Relaxed point defects in CaAlSnN3 (Pmc21)

Each is one defect in a periodic cell, named by the atoms that it adds and removes. Nearby atoms may have rearranged, and its site needn't be the most stable one. Unless it was free, the lattice is the bulk crystal's, which may come from another functional.

Sn in place of one N atom (Al16Ca16N47Sn17, charge +4, atomic moments summing to 0.7 μB), loosely relaxed in r2SCAN:
96
Lattice="0 12.0127 0 -10.5519 6.0064 0 0 6.0064 10.6971" pbc="T T T"
Ca -5.329 4.926 0.026
Al -1.759 5.064 0.041
Ca -5.25 10.884 0.014
Sn -7.172 7.987 0.149
Sn -3.366 7.977 0.119
Al -1.725 11.108 0.134
Sn -3.383 13.987 0.136
Sn -7.174 13.984 0.17
Al -8.831 17.093 0.17
Sn -9.758 11.717 1.242
N -1.783 5.219 1.942
N -2.047 11.288 1.978
N -8.511 17.265 2.039
N -7.456 8.09 2.208
N -3.077 8.052 2.168
N -3.099 14.114 2.181
N -10.493 13.632 2.252
N -7.352 14.119 2.255
N -5.281 10.678 2.445
N -5.218 4.83 2.496
N -10.541 7.521 2.482
Ca -0.029 10.227 2.599
Ca -5.279 7.202 2.676
Ca -5.2 13.036 2.673
Sn -3.319 4.066 2.754
Al -1.682 6.933 2.768
Sn -3.363 10.01 2.794
Sn -7.253 10.086 2.784
Al -1.704 12.925 2.809
Al -8.842 6.917 2.864
Sn -7.11 16.115 2.895
Al -8.831 13.369 3.029
Ca -0.185 3.7 3.074
N -1.922 6.722 4.613
N -1.949 12.733 4.661
N -8.607 12.761 4.705
N -3.108 9.92 4.838
N -3.036 15.921 4.796
N -8.565 18.685 4.764
N -7.435 9.918 4.872
N -7.364 15.934 4.985
N -5.244 7.302 5.138
N -5.23 13.202 5.083
N -10.533 10.306 5.305
Ca -5.27 10.844 5.334
N -10.549 16.289 5.289
Ca -5.142 16.976 5.292
Sn -3.313 7.966 5.448
Sn -3.341 13.968 5.444
Al -1.676 5.056 5.494
Ca -0.027 7.846 5.513
Sn -7.17 7.961 5.483
Al -8.837 11.031 5.514
Al -1.715 11.055 5.465
Ca 0 13.838 5.493
Sn -7.103 13.915 5.478
Al -8.867 17.011 5.581
N -2.008 5.334 7.312
N -8.512 11.29 7.342
N -2.047 11.328 7.315
N -3.039 8.13 7.498
N -7.337 13.999 7.512
N -3.128 14.105 7.499
N -7.409 20.04 7.575
N -5.183 16.832 7.71
N -8.651 17.18 7.68
Ca -0.215 9.945 7.785
N -5.301 10.696 7.802
N -10.512 13.611 7.913
N -0.016 13.743 7.913
Ca -10.546 22.261 7.925
Ca -5.204 13.022 8.043
Sn -6.961 15.933 7.977
Ca -5.195 19.158 8.015
Sn -3.392 10.056 8.138
Al -1.718 12.978 8.144
Sn -3.311 16.052 8.13
Al -1.688 6.962 8.182
Sn -7.2 10.013 8.171
Al -8.802 12.939 8.193
Al -8.896 19.063 8.158
Al -8.806 16.921 9.642
N -8.498 12.731 10.033
N -1.983 12.757 9.998
N -2.028 18.771 10.01
N -7.338 15.905 10.051
N -3.162 9.946 10.208
N -3.098 15.931 10.183
N -8.697 18.741 10.179
N -7.461 21.907 10.228
N -10.508 16.477 10.321
Ca -0.128 14.256 10.393
N -5.267 13.277 10.503
N -5.301 19.248 10.505
N -0.001 16.523 10.551
Ca -10.529 13.821 10.667

Sn in place of one Ca atom (Al16Ca15N48Sn17, charge +2), loosely relaxed in r2SCAN:
96
Lattice="0 12.0127 0 -10.5519 6.0064 0 0 6.0064 10.6971" pbc="T T T"
Al -1.675 5.044 0.084
Sn -3.331 7.944 0.098
Ca -0.002 7.927 0.12
Sn -7.191 7.956 0.116
Al -8.873 11.054 0.083
Al -1.685 11.054 0.143
Sn -7.223 13.952 0.1
Sn -3.362 13.96 0.116
Al -8.865 17.062 0.142
N -1.985 5.279 1.946
N -8.564 11.287 1.945
N -1.976 11.301 2.01
N -8.573 17.309 2.009
N -7.423 8.068 2.192
N -3.104 8.069 2.167
N -7.449 14.079 2.168
N -3.132 14.071 2.193
N -0.001 1.691 2.408
N -5.277 4.737 2.442
N -5.272 10.742 2.441
N -0.001 7.662 2.524
Ca -10.549 10.066 2.517
Ca -5.258 7.097 2.616
Ca -5.297 13.101 2.619
Ca -10.549 16.092 2.664
Sn -3.358 4.038 2.765
Al -1.681 6.934 2.804
Al -8.901 6.986 2.767
Sn -7.191 10.046 2.766
Sn -3.357 10.033 2.771
Al -8.871 12.942 2.803
Al -1.652 12.992 2.768
Sn -7.192 16.042 2.772
N -1.961 6.67 4.663
N -8.592 12.679 4.662
N -1.758 12.866 4.725
N -8.799 18.875 4.725
N -7.415 9.92 4.83
N -3.113 9.951 4.837
N -3.136 15.924 4.83
N -7.438 15.962 4.838
N -5.291 7.246 5.075
N -5.263 13.248 5.078
N -10.551 16.319 5.146
N -10.55 10.09 5.168
Ca -0.002 7.93 5.3
Ca -5.281 10.897 5.326
Ca -5.269 16.906 5.326
Sn -3.35 7.954 5.439
Sn -7.203 13.963 5.438
Sn -0.002 13.956 5.388
Al -1.712 4.981 5.479
Sn -7.185 7.98 5.458
Al -8.838 10.991 5.48
Al -1.647 11.038 5.478
Sn -3.369 13.985 5.459
Al -8.904 17.048 5.478
N -1.945 5.235 7.323
N -8.604 11.243 7.324
N -1.99 11.264 7.311
N -8.56 17.272 7.311
N -3.137 8.054 7.497
N -0.001 13.639 7.522
N -7.416 14.065 7.497
N -3.132 14.082 7.512
N -7.422 20.091 7.511
N -0.001 7.649 7.83
N -5.283 10.744 7.784
N -5.266 16.753 7.783
Ca -5.279 13.096 8.024
Ca -10.55 16.056 7.984
Ca -5.276 19.105 8.025
Al -1.688 6.935 8.127
Sn -3.368 10.019 8.126
Al -8.865 12.942 8.127
Al -1.705 12.943 8.086
Sn -7.181 16.029 8.126
Al -8.848 18.951 8.086
Ca -10.55 22.096 8.071
Sn -7.195 10.042 8.155
Sn -3.354 16.047 8.152
N -8.549 12.714 9.985
N -1.905 12.755 9.953
N -2.005 18.718 9.985
N -8.648 18.765 9.953
N -3.132 9.924 10.187
N -7.417 15.933 10.186
N -3.118 15.924 10.21
N -7.431 21.933 10.212
N -5.26 13.253 10.483
N -10.549 16.325 10.491
N -5.294 19.259 10.482
N -10.55 22.337 10.531
Ca -0.003 7.904 10.58
Ca -5.282 10.891 10.686
Ca -5.267 16.898 10.686

Sn in place of one Al atom (Al39Ca40N120Sn41, charge +1), relaxed in r2SCAN:
240
Lattice="-10.5519 -6.0064 10.6971 10.5519 -6.0064 10.6971 -10.5519 12.0127 5.3485" pbc="T T T"
N -1.989 -0.721 1.971
N -3.129 2.085 2.18
Al -1.688 0.951 2.798
Sn -3.364 4.052 2.79
N -1.988 0.722 4.649
N -3.124 3.934 4.849
N -3.126 -2.079 4.855
N 3.139 -2.066 4.854
N 0.006 -1.661 5.144
N -5.276 1.273 5.123
Ca -5.255 -1.08 5.319
Ca 0 1.889 5.341
Ca -5.271 4.916 5.34
Al -1.678 -0.955 5.465
Al 1.688 -0.952 5.466
Sn -3.353 1.969 5.464
Sn -7.196 7.969 5.467
N -1.973 -0.721 7.32
N 1.983 -0.715 7.322
N -8.563 5.302 7.317
N -7.411 -3.936 7.523
N -3.134 -3.933 7.527
N 3.136 -3.924 7.531
N -7.42 2.098 7.517
N -3.132 2.081 7.524
N -7.417 8.092 7.526
N 0.002 -4.331 7.827
N -5.252 -1.235 7.775
N -0.003 1.671 7.843
N -5.269 4.76 7.793
N -10.555 7.684 7.82
Ca -10.55 4.12 7.949
Ca 0.006 -1.916 7.975
Ca -5.277 1.115 8.004
Ca -5.274 7.114 8.015
Ca -10.549 10.1 7.968
Sn -7.153 -1.968 8.076
Sn -3.34 -1.966 8.128
Sn 3.349 -1.958 8.142
Al -8.884 1.001 8.097
Al -1.687 0.955 8.145
Sn -3.354 4.048 8.138
Sn -7.19 4.068 8.131
Al -8.869 6.978 8.14
Al 1.682 0.956 8.151
N -8.559 -5.287 9.99
N -1.974 -5.288 9.997
N 1.982 -5.283 10.002
N 8.534 -5.297 9.988
N -2.001 0.718 9.996
N 1.985 0.723 10.002
N -8.586 0.882 9.971
N -12.54 6.736 9.992
N -8.567 6.754 9.996
N -7.299 -2.114 10.162
N -3.118 -2.092 10.189
N 3.121 -2.081 10.202
N -3.134 3.928 10.198
N -7.402 3.978 10.198
N -10.699 -1.806 10.399
N -5.256 -4.779 10.469
N 5.266 -4.752 10.489
N -0.001 -1.667 10.503
N -5.284 1.265 10.469
N -10.543 4.381 10.486
N -5.275 7.281 10.473
Ca 0.002 -4.081 10.649
Ca -0.006 1.918 10.645
Ca -10.594 2.029 10.64
Ca -10.555 7.935 10.644
Ca -10.575 -4.193 10.653
Ca -5.203 -1.08 10.691
Ca 5.24 -1.087 10.698
Ca -5.255 4.94 10.693
Sn -7.165 -4.091 10.814
Sn -3.345 -4.054 10.813
Sn 3.348 -4.043 10.824
Sn 7.183 -4.042 10.817
Al -12.311 -0.951 10.816
Sn -8.92 -0.959 10.789
Al -1.682 -0.957 10.813
Al 1.679 -0.952 10.818
Sn -7.159 2.041 10.836
Sn -3.357 1.969 10.818
Al -1.686 5.049 10.815
Al -12.232 5.069 10.815
Al -8.863 5.085 10.817
Sn -13.908 7.969 10.814
Sn -7.193 7.982 10.818
N -8.558 -6.722 12.666
N -1.982 -6.726 12.674
N 1.983 -6.721 12.687
N -12.52 -0.729 12.673
N -1.995 -0.72 12.666
N 1.982 -0.715 12.671
N -12.532 5.287 12.67
N -8.565 5.292 12.675
N -1.999 5.278 12.667
N -8.6 -0.742 12.809
N -7.419 -3.925 12.867
N -3.138 -3.929 12.875
N 3.13 -3.921 12.887
N -13.68 2.072 12.876
N -7.419 2.085 12.891
N -3.146 2.076 12.878
N -5.271 -7.266 13.147
N -5.274 -1.247 13.141
N -10.551 1.689 13.15
N -15.819 4.734 13.146
N -5.279 4.754 13.148
N 5.276 -7.254 13.172
N -10.553 -4.347 13.177
N -0.003 -4.326 13.186
N 5.273 -1.245 13.152
N -0.008 1.675 13.174
Ca -0.002 -1.908 13.317
Ca -10.547 4.112 13.343
Ca -0.001 4.096 13.311
Ca -5.267 -4.923 13.371
Ca 5.275 -4.898 13.364
Ca -10.598 -1.973 13.437
Ca -15.83 1.109 13.369
Ca -5.275 1.102 13.392
Ca -15.817 7.082 13.357
Ca -5.277 7.108 13.377
Al -8.868 -5.054 13.495
Al -1.685 -5.048 13.491
Al 1.679 -5.043 13.501
Sn -7.157 -1.989 13.532
Sn -3.352 -1.965 13.495
Sn 3.351 -1.951 13.491
Al -12.226 0.958 13.487
Al -8.882 0.997 13.53
Al -1.69 0.958 13.488
Al 1.677 0.962 13.488
Sn -13.896 4.041 13.488
Sn -3.363 4.042 13.494
Sn -7.195 4.063 13.509
Al -12.23 6.964 13.49
Al -8.867 6.97 13.494
N -8.564 -5.277 15.347
N -1.988 -5.282 15.345
N -12.521 0.72 15.343
N -1.993 0.724 15.342
N 1.98 0.734 15.343
N 1.977 -5.279 15.363
N -8.582 0.741 15.372
N -3.131 -8.082 15.547
N -17.965 3.929 15.55
N -13.668 3.921 15.548
N 3.138 -8.075 15.58
N -7.406 -2.075 15.577
N -3.134 -2.081 15.553
N 3.134 -2.062 15.55
N -7.414 3.935 15.568
N -3.142 3.92 15.554
N -5.277 -4.747 15.821
N -0.001 -1.656 15.849
N -15.824 1.263 15.823
N -5.285 1.252 15.84
N -0.002 4.357 15.846
N -0.002 -7.685 15.882
N -10.548 -1.687 15.873
N -10.544 4.336 15.861
Ca -5.273 -7.103 16.042
Ca -0.012 -4.066 15.979
Ca -10.562 1.935 16.032
Ca -0.006 1.928 15.987
Ca -15.813 4.884 16.04
Ca -5.262 -1.095 16.074
Ca -5.273 4.913 16.059
Al -1.691 -6.956 16.164
Al 1.678 -6.954 16.183
Sn -7.194 -4.05 16.182
Sn -3.358 -4.047 16.17
Sn 3.357 -4.028 16.153
Al -12.23 -0.954 16.175
Al -8.868 -0.95 16.178
Al -1.686 -0.949 16.161
Al 1.683 -0.94 16.16
Sn -13.9 1.956 16.161
Sn -7.198 1.971 16.187
Sn -3.361 1.957 16.171
Al -19.412 5.044 16.161
Al -1.698 5.043 16.162
Al -12.228 5.051 16.169
Al -8.867 5.058 16.179
N -1.999 -6.725 18.02
N -12.532 -0.72 18.023
N -8.564 -0.716 18.027
N -1.993 -0.713 18.014
N 1.966 -6.729 18.063
N -3.134 -9.925 18.228
N -7.422 -3.925 18.236
N -3.142 -3.929 18.231
N -13.681 2.078 18.221
N -7.417 2.089 18.247
N -3.14 2.08 18.228
N -0.004 -10.381 18.512
N -5.287 -7.254 18.494
N -0.017 -4.31 18.503
N -5.273 -1.256 18.517
N -10.553 1.677 18.543
Ca -0.037 -7.987 18.579
Ca -5.281 -4.905 18.722
Ca -10.549 -1.918 18.678
Ca -5.275 1.098 18.726
Ca -10.552 4.096 18.686
Sn -3.375 -7.96 18.839
Al -1.686 -5.049 18.834
Sn -7.196 -1.958 18.846
Sn -3.349 -1.96 18.843
Al -12.239 0.956 18.843
Al -8.868 0.959 18.846
Al -1.685 0.963 18.836
Sn -17.744 4.048 18.838
Sn -13.904 4.043 18.836
Sn -3.353 4.045 18.841
Sn -7.198 4.057 18.859
N -1.974 -5.279 20.697
N -12.548 0.718 20.695
N -8.565 0.718 20.697
N -3.186 -8.076 20.906
N -7.416 -2.077 20.904
N -3.115 -2.082 20.902
N -5.277 -4.744 21.174
N -10.552 -1.668 21.202
N -5.274 1.25 21.179
Ca -10.555 1.894 21.323
Ca -5.268 -1.106 21.386
Sn -7.2 -4.042 21.516
Sn -3.36 -4.045 21.514
Al -8.866 -0.959 21.516
Sn -13.907 1.968 21.515
Sn -7.193 1.954 21.505
N -8.557 -0.727 23.367
N -7.421 -3.929 23.574
Sn -7.19 -1.966 24.186
Al -12.248 0.945 24.181
Al -8.865 0.946 24.179

Al in place of one Sn atom (Al41Ca40N120Sn39, charge -1), relaxed in r2SCAN:
240
Lattice="-10.5519 -6.0064 10.6971 10.5519 -6.0064 10.6971 -10.5519 12.0127 5.3485" pbc="T T T"
N -1.986 -0.724 1.973
N -3.138 2.076 2.184
Al -1.681 0.954 2.79
Sn -3.361 4.041 2.798
N -1.986 0.719 4.648
N -3.14 -2.082 4.855
N 3.135 -2.089 4.853
N -3.144 3.922 4.86
N -5.276 1.236 5.125
N -0.002 -1.672 5.154
Ca 0.011 1.914 5.258
Ca -5.293 -1.121 5.366
Ca -5.282 4.897 5.355
Al -1.688 -0.96 5.466
Al 1.686 -0.955 5.454
Sn -3.359 1.95 5.472
Sn -7.188 7.962 5.47
N -1.994 -0.729 7.323
N 1.983 -0.724 7.314
N -8.568 5.272 7.326
N -7.423 -3.933 7.481
N -3.157 -3.938 7.533
N 3.132 -3.935 7.53
N -7.411 2.061 7.53
N -3.146 2.064 7.536
N -7.406 8.071 7.533
N -0.011 -4.339 7.829
N -5.297 -1.292 7.822
N -0.001 1.668 7.814
N -5.279 4.742 7.813
N -10.545 7.679 7.826
Ca -0.004 -1.921 7.967
Ca -5.282 1.055 8.041
Ca -10.555 4.074 7.973
Ca -5.269 7.094 8.024
Ca -10.544 10.106 7.963
Sn 3.356 -1.963 8.132
Al -8.861 0.929 8.14
Al -1.682 0.95 8.139
Al 1.681 0.953 8.135
Sn -7.199 4.029 8.146
Sn -3.358 4.033 8.148
Al -8.864 6.955 8.141
Sn -7.224 -2.01 8.204
Sn -3.364 -1.968 8.154
N -2.015 -5.283 9.999
N 1.974 -5.283 9.997
N 8.596 -5.264 10.011
N -8.398 -5.235 10.034
N -8.551 0.684 9.991
N -1.969 0.723 9.997
N 1.985 0.721 9.993
N -12.533 6.731 9.998
N -8.564 6.715 9.998
N -7.468 -2.225 10.241
N -3.125 -2.08 10.21
N 3.135 -2.082 10.196
N -7.418 3.905 10.208
N -3.136 3.914 10.211
N 5.285 -4.749 10.472
N -10.567 -1.666 10.504
N 0.003 -1.675 10.498
N -5.273 1.199 10.498
N -10.555 4.32 10.5
N -5.269 7.253 10.487
N -5.378 -4.62 10.553
Ca -10.44 -4.091 10.643
Ca -0.025 -4.089 10.645
Ca -10.537 1.888 10.643
Ca 0.004 1.925 10.649
Ca -10.551 7.926 10.642
Ca -5.33 -1.206 10.699
Ca 5.27 -1.099 10.695
Ca -5.278 4.901 10.695
Sn -3.411 -4.052 10.818
Sn 3.356 -4.051 10.81
Al -7.198 -4.034 10.829
Sn 7.213 -4.038 10.817
Al -12.245 -0.952 10.814
Al -8.85 -1.011 10.807
Al -1.681 -0.959 10.815
Al 1.684 -0.959 10.812
Sn -7.192 1.929 10.816
Sn -3.359 1.937 10.817
Al -12.237 5.049 10.813
Al -8.871 5.037 10.815
Al -1.681 5.047 10.817
Sn -13.918 7.96 10.82
Sn -7.194 7.959 10.816
N -8.571 -6.748 12.675
N -1.973 -6.735 12.675
N 1.976 -6.735 12.663
N -7.458 -3.938 12.724
N -12.553 -0.716 12.672
N -8.565 -0.726 12.661
N -1.977 -0.721 12.674
N 1.985 -0.725 12.67
N -12.537 5.28 12.67
N -8.571 5.279 12.67
N -1.98 5.291 12.673
N -3.129 -3.936 12.881
N 3.135 -3.938 12.874
N -13.694 2.093 12.882
N -7.418 2.071 12.875
N -3.133 2.071 12.879
N 5.276 -7.272 13.126
N -5.281 -7.243 13.152
N -10.552 -4.34 13.187
N 0.002 -4.338 13.177
N -5.285 -1.284 13.17
N 5.27 -1.263 13.151
N -10.555 1.662 13.175
N 0.009 1.681 13.177
N -15.832 4.792 13.161
N -5.273 4.752 13.153
Ca -5.34 -4.861 13.292
Ca -10.556 -1.919 13.297
Ca 0 -1.926 13.32
Ca -5.279 1.066 13.344
Ca -10.559 4.078 13.311
Ca 0.013 4.109 13.326
Al -8.841 -5.039 13.443
Ca 5.279 -4.923 13.363
Sn -7.219 -2.029 13.431
Ca -15.822 1.087 13.375
Ca -5.264 7.108 13.362
Al -1.684 -5.053 13.49
Al 1.681 -5.06 13.488
Sn -3.354 -1.969 13.481
Sn 3.352 -1.97 13.491
Al -8.869 0.941 13.484
Al -12.244 0.959 13.492
Al -1.673 0.956 13.492
Al 1.689 0.955 13.492
Sn -7.196 4.04 13.483
Sn -3.348 4.042 13.484
Sn -13.922 4.064 13.502
Al -12.252 6.959 13.493
Al -8.878 6.958 13.49
Ca -15.884 7.151 13.455
N -8.55 -5.293 15.317
N -1.975 -5.287 15.349
N 1.982 -5.298 15.346
N -12.549 0.729 15.348
N -8.571 0.72 15.34
N -1.963 0.73 15.349
N 1.987 0.717 15.349
N -3.138 -8.082 15.549
N 3.128 -8.092 15.525
N -7.442 -2.096 15.511
N -3.128 -2.071 15.547
N -7.421 3.929 15.545
N -3.114 3.933 15.545
N 3.131 -2.092 15.553
N -17.958 3.914 15.552
N -13.724 3.947 15.567
N -5.276 -4.733 15.804
N -10.564 -1.668 15.84
N 0.002 -1.68 15.849
N -15.827 1.231 15.832
N -5.27 1.253 15.81
N -10.565 4.335 15.836
N 0.03 4.376 15.84
N 0 -7.696 15.854
Ca -5.28 -7.083 16.009
Ca 0.003 -4.094 15.995
Ca -5.299 -1.115 15.991
Ca -10.554 1.914 15.988
Ca 0.015 1.949 15.991
Ca -5.267 4.907 16.026
Ca -15.881 5.01 16.04
Sn -3.355 -4.042 16.147
Al -8.872 -0.965 16.142
Sn -7.194 1.957 16.148
Al -19.374 5.108 16.15
Al -1.68 -6.967 16.165
Al 1.687 -6.981 16.169
Sn 3.356 -4.062 16.165
Sn -7.199 -4.046 16.155
Al -12.245 -0.953 16.163
Al -1.677 -0.953 16.163
Al 1.682 -0.961 16.166
Sn -13.921 1.974 16.167
Sn -3.349 1.963 16.154
Al -8.88 5.048 16.157
Al -12.249 5.055 16.164
Al -1.662 5.067 16.163
N 1.996 -6.754 18.023
N -1.981 -6.731 18.022
N -12.545 -0.727 18.022
N -8.565 -0.734 18.001
N -1.979 -0.723 18.021
N -3.113 -9.933 18.227
N -7.418 -3.933 18.22
N -3.127 -3.927 18.215
N -13.688 2.082 18.229
N -7.42 2.072 18.208
N -3.128 2.076 18.217
N -5.277 -7.262 18.479
N 0.009 -4.348 18.529
N -5.279 -1.263 18.463
N -10.552 1.66 18.51
N 0.036 -10.36 18.561
Ca 0.001 -7.939 18.68
Ca -5.27 -4.906 18.706
Ca -10.551 -1.923 18.653
Ca -5.273 1.089 18.684
Ca -10.554 4.073 18.676
Sn -3.358 -7.965 18.836
Al -1.681 -5.052 18.837
Sn -7.194 -1.964 18.832
Sn -3.362 -1.96 18.827
Al -8.868 0.944 18.823
Al -12.236 0.954 18.837
Al -1.678 0.956 18.837
Sn -17.747 4.04 18.834
Sn -7.196 4.04 18.82
Sn -3.356 4.041 18.837
Sn -13.916 4.056 18.832
N -1.989 -5.277 20.694
N -12.531 0.72 20.695
N -8.56 0.709 20.674
N -3.149 -8.075 20.899
N -7.41 -2.081 20.896
N -3.147 -2.068 20.893
N -5.275 1.265 21.117
N -5.272 -4.755 21.168
N -10.548 -1.669 21.195
Ca -5.281 -1.071 21.405
Ca -10.532 1.898 21.369
Sn -7.191 -4.048 21.51
Sn -3.357 -4.034 21.514
Al -8.861 -0.956 21.514
Sn -13.9 1.964 21.513
Sn -7.193 1.957 21.49
N -8.555 -0.724 23.37
N -7.404 -3.934 23.574
Sn -7.188 -1.962 24.191
Al -8.812 0.95 24.244
Al -12.209 0.959 24.204
